Relaxed structures from a DFT study of these cases:
- RuO4 adsorbed on a full inhibitor layer of CF3COOH (bound by CF3COOH → C2O2F3* + ½ H2; 6.1 per nm²) on bare Cu(111)
- RuO4 adsorbed on a full inhibitor layer of CF3COOH (bound by CF3COOH → C2O2F3* + ½ H2; 6.1 per nm²), less one molecule per cell, on bare Cu(111)
- the reaction RuO4 → RuO3* + O* at a full inhibitor layer of CF3COOH (bound by CF3COOH → C2O2F3* + ½ H2; 6.1 per nm²), less one molecule per cell, on bare Cu(111)

They can include metastable forms and reference structures, such as a clean host or a free molecule. Learned potentials proposed many of the starting structures, and made any amorphous part.

A slab (C16Cu108F24O20Ru), relaxed in r2SCAN+rVV10 with the first 54 atoms held:
169
Lattice="13.0813 0 0 -6.5407 11.3288 0 0 0 22.5" pbc="T T F"
Cu 2.907 0 6
Cu 7.267 0 6
Cu 11.628 0 6
Cu 0.727 1.259 6
Cu 5.087 1.259 6
Cu 9.448 1.259 6
Cu -1.454 2.518 6
Cu 2.907 2.518 6
Cu 7.267 2.518 6
Cu 0.727 3.776 6
Cu 5.087 3.776 6
Cu 9.448 3.776 6
Cu -1.454 5.035 6
Cu 2.907 5.035 6
Cu 7.267 5.035 6
Cu -3.634 6.294 6
Cu 0.727 6.294 6
Cu 5.087 6.294 6
Cu -1.454 7.553 6
Cu 2.907 7.553 6
Cu 7.267 7.553 6
Cu -3.634 8.811 6
Cu 0.727 8.811 6
Cu 5.087 8.811 6
Cu -5.814 10.07 6
Cu -1.453 10.07 6
Cu 2.907 10.07 6
Cu 1.454 0 8.056
Cu 5.814 0 8.056
Cu 10.174 0 8.056
Cu -0.727 1.259 8.056
Cu 3.634 1.259 8.056
Cu 7.994 1.259 8.056
Cu 1.454 2.518 8.056
Cu 5.814 2.518 8.056
Cu 10.174 2.518 8.056
Cu -0.727 3.776 8.056
Cu 3.634 3.776 8.056
Cu 7.994 3.776 8.056
Cu -2.907 5.035 8.056
Cu 1.454 5.035 8.056
Cu 5.814 5.035 8.056
Cu -0.727 6.294 8.056
Cu 3.634 6.294 8.056
Cu 7.994 6.294 8.056
Cu -2.907 7.553 8.056
Cu 1.454 7.553 8.056
Cu 5.814 7.553 8.056
Cu -5.087 8.811 8.056
Cu -0.727 8.811 8.056
Cu 3.634 8.811 8.056
Cu -2.907 10.07 8.056
Cu 1.454 10.07 8.056
Cu 5.814 10.07 8.056
Cu -2.154 8.802 10.044
Cu 10.891 1.243 10.133
Cu 2.166 1.268 10.143
Cu 6.525 1.256 10.136
Cu -0.006 2.497 10.143
Cu 4.343 2.486 10.111
Cu 8.706 2.48 10.133
Cu 10.903 3.736 10.092
Cu 2.172 3.767 10.137
Cu 6.548 3.759 10.097
Cu 0.011 5.019 10.116
Cu 4.348 5.037 10.091
Cu 8.709 5.016 10.114
Cu -2.186 6.281 10.099
Cu 6.539 6.286 10.121
Cu -0.01 7.526 10.123
Cu 4.327 7.536 10.088
Cu 8.708 7.511 10.067
Cu 2.149 8.782 10.11
Cu 6.533 8.8 10.092
Cu 4.357 10.049 10.084
Cu -4.378 10.099 10.055
Cu -0.007 10.062 10.129
Cu -2.19 11.318 10.142
Cu 2.153 11.319 10.097
Cu 6.518 11.324 10.138
Cu 2.173 6.275 10.154
Cu -3.619 8.825 11.918
Cu 5.081 3.783 12.046
Cu 9.422 3.698 12.116
Cu -1.416 5.033 12.096
Cu 5.08 6.295 12.113
Cu -1.474 7.529 12.148
Cu 5.075 8.769 12.086
Cu 2.885 10.043 12.054
Cu 7.251 10.051 12.13
Cu 2.899 0.001 12.154
Cu 0.698 1.209 12.194
Cu 9.413 1.211 12.161
Cu 5.075 1.27 12.181
Cu 2.902 2.527 12.174
Cu 7.243 2.546 12.185
Cu 11.604 2.462 12.177
Cu 0.719 3.75 12.159
Cu 2.934 5.055 12.177
Cu 7.212 5.059 12.162
Cu 0.707 6.276 12.17
Cu 9.405 6.308 12.232
Cu 2.862 7.578 12.183
Cu 7.308 7.554 12.152
Cu 0.706 8.811 12.168
Cu -1.48 10.049 12.173
Cu 5.06 11.24 12.157
Cu 0.701 11.309 12.152
O 10.212 4.938 13.236
O -2.345 8.739 13.5
O 7.824 8.851 13.597
O 5.273 7.503 13.798
O 4.661 10.796 14.049
O 0.756 0.846 14.13
O 9.533 0.974 14.088
O 5.176 1.153 14.128
O -1.425 2.608 14.134
O 2.996 2.723 14.117
O 7.445 2.851 14.115
O 0.48 3.792 14.086
O 3.361 4.939 14.108
O 7.199 5.083 14.143
O 0.42 6.449 14.098
O 0.502 8.691 14.107
O -3.774 11.176 14.103
O 0.537 11.292 14.084
O 3.092 7.777 14.196
Ru -3.852 7.891 14.321
C 10.344 0.198 14.622
C 4.26 7.615 14.567
C 1.739 0.28 14.663
C 6.095 0.484 14.652
C -0.515 3.285 14.652
C 3.241 3.815 14.662
C 7.439 3.973 14.673
C 0.439 7.572 14.655
O -3.757 6.852 15.575
C 4.602 7.553 16.071
C 10.249 0.038 16.154
C 5.936 0.161 16.153
C -0.668 3.626 16.15
C 3.54 3.775 16.175
F 9.213 3.94 16.178
C 7.875 3.954 16.158
F -1.307 4.802 16.236
C 0.3 7.563 16.194
F -1.271 10.321 16.227
C -4.933 11.321 16.176
F 4.882 3.756 16.31
F 5.293 6.44 16.315
F -5.564 10.139 16.31
F 5.374 8.597 16.383
F 3.055 10.217 16.398
F -1.014 7.564 16.489
F 9.582 1.034 16.714
F 3.047 2.687 16.748
F 0.519 3.745 16.743
F 0.851 6.477 16.721
F 0.859 8.632 16.743
F 4.915 11.287 16.706
F 7.105 0.018 16.759
F 0.89 0.927 16.789
F 5.233 1.086 16.792
F -1.377 2.711 16.799
F 7.432 2.858 16.772
F 3.072 4.846 16.801
F 7.45 5.019 16.824
F 3.516 7.569 16.826
F -3.752 11.222 16.77

A slab (C16Cu108F24O20Ru), relaxed in r2SCAN+rVV10 with the first 54 atoms held:
169
Lattice="13.0813 0 0 -6.5407 11.3288 0 0 0 22.5" pbc="T T F"
Cu 2.907 0 6
Cu 7.267 0 6
Cu 11.628 0 6
Cu 0.727 1.259 6
Cu 5.087 1.259 6
Cu 9.448 1.259 6
Cu -1.454 2.518 6
Cu 2.907 2.518 6
Cu 7.267 2.518 6
Cu 0.727 3.776 6
Cu 5.087 3.776 6
Cu 9.448 3.776 6
Cu -1.454 5.035 6
Cu 2.907 5.035 6
Cu 7.267 5.035 6
Cu -3.634 6.294 6
Cu 0.727 6.294 6
Cu 5.087 6.294 6
Cu -1.454 7.553 6
Cu 2.907 7.553 6
Cu 7.267 7.553 6
Cu -3.634 8.811 6
Cu 0.727 8.811 6
Cu 5.087 8.811 6
Cu -5.814 10.07 6
Cu -1.453 10.07 6
Cu 2.907 10.07 6
Cu 1.454 0 8.056
Cu 5.814 0 8.056
Cu 10.174 0 8.056
Cu -0.727 1.259 8.056
Cu 3.634 1.259 8.056
Cu 7.994 1.259 8.056
Cu 1.454 2.518 8.056
Cu 5.814 2.518 8.056
Cu 10.174 2.518 8.056
Cu -0.727 3.776 8.056
Cu 3.634 3.776 8.056
Cu 7.994 3.776 8.056
Cu -2.907 5.035 8.056
Cu 1.454 5.035 8.056
Cu 5.814 5.035 8.056
Cu -0.727 6.294 8.056
Cu 3.634 6.294 8.056
Cu 7.994 6.294 8.056
Cu -2.907 7.553 8.056
Cu 1.454 7.553 8.056
Cu 5.814 7.553 8.056
Cu -5.087 8.811 8.056
Cu -0.727 8.811 8.056
Cu 3.634 8.811 8.056
Cu -2.907 10.07 8.056
Cu 1.454 10.07 8.056
Cu 5.814 10.07 8.056
Cu -2.152 8.801 10.045
Cu 2.162 1.257 10.13
Cu 6.525 1.253 10.134
Cu 10.883 1.251 10.125
Cu -0.009 2.493 10.143
Cu 4.35 2.497 10.13
Cu 8.691 2.49 10.12
Cu 10.902 3.739 10.09
Cu 2.168 3.757 10.121
Cu 6.523 3.764 10.126
Cu 0.009 5.019 10.111
Cu 4.358 5.033 10.087
Cu 8.706 5.019 10.105
Cu -2.181 6.283 10.099
Cu 2.17 6.276 10.142
Cu 6.545 6.288 10.11
Cu -0.004 7.533 10.121
Cu 4.324 7.538 10.081
Cu 8.714 7.513 10.068
Cu 2.165 8.797 10.144
Cu 6.533 8.8 10.089
Cu 4.349 10.044 10.089
Cu -4.378 10.09 10.056
Cu -0.003 10.062 10.128
Cu -2.191 11.32 10.138
Cu 2.16 11.309 10.118
Cu 6.514 11.316 10.131
Cu -3.608 8.824 11.926
Cu 9.391 1.26 12.136
Cu 2.861 2.482 12.149
Cu 9.412 3.717 12.101
Cu 5.053 3.804 12.131
Cu -1.411 5.026 12.091
Cu 2.915 5.038 12.133
Cu 5.095 6.318 12.081
Cu 7.325 7.553 12.146
Cu 5.089 8.762 12.079
Cu 2.917 10.04 12.141
Cu 7.239 10.043 12.138
Cu -3.649 11.313 12.146
Cu 0.702 11.316 12.149
Cu 5.056 11.258 12.135
Cu 0.674 1.189 12.189
Cu 5.065 1.259 12.178
Cu 11.602 2.463 12.184
Cu 7.221 2.561 12.181
Cu 0.724 3.748 12.155
Cu 7.228 5.075 12.154
Cu 0.709 6.27 12.166
Cu 9.426 6.311 12.23
Cu -1.456 7.532 12.151
Cu 2.871 7.527 12.19
Cu 0.73 8.814 12.168
Cu -1.468 10.048 12.162
O 10.221 4.93 13.234
O -2.312 8.748 13.508
O 7.857 8.822 13.598
O 5.288 7.507 13.794
O 4.062 4.525 13.889
O 4.022 10.523 13.884
O 0.679 0.721 14.117
O 5.161 1.138 14.132
O 9.492 1.152 14.101
O -1.388 2.609 14.139
O 2.903 2.625 14.131
O 7.335 2.886 14.115
O 0.507 3.811 14.087
O 7.262 5.128 14.135
O 0.32 6.481 14.085
O 0.617 8.705 14.116
O -3.796 11.165 14.098
O 0.546 11.316 14.087
O 3.094 7.468 14.218
Ru -3.806 7.887 14.335
C 10.058 0.16 14.562
C 3.509 3.6 14.578
C 4.278 7.5 14.573
C 1.701 0.225 14.656
C 6.097 0.493 14.656
C -0.485 3.296 14.655
C 7.427 4.007 14.666
C 0.449 7.593 14.653
O -3.718 6.855 15.594
C 10.202 0.029 16.091
C 3.646 3.759 16.103
F 9.247 3.94 16.113
C 7.909 3.965 16.137
C 4.645 7.543 16.072
C 5.955 0.18 16.16
C -0.643 3.642 16.152
F -1.284 4.818 16.233
C 0.321 7.577 16.194
C -4.93 11.321 16.181
F 5.384 8.63 16.306
F -1.246 10.34 16.255
F 4.947 3.8 16.422
F 5.38 6.471 16.374
F -5.54 10.138 16.384
F 4.957 11.318 16.408
F 3.081 4.906 16.482
F -0.989 7.58 16.502
F 3.091 10.215 16.487
F 9.632 1.038 16.725
F 0.875 6.486 16.71
F 0.888 8.641 16.744
F -3.731 11.265 16.743
F 7.134 0.047 16.753
F 0.899 0.945 16.776
F 5.257 1.11 16.801
F -1.356 2.73 16.801
F 3.078 2.759 16.757
F 7.48 2.863 16.752
F 0.54 3.762 16.751
F 7.515 5.024 16.832
F 3.572 7.568 16.847
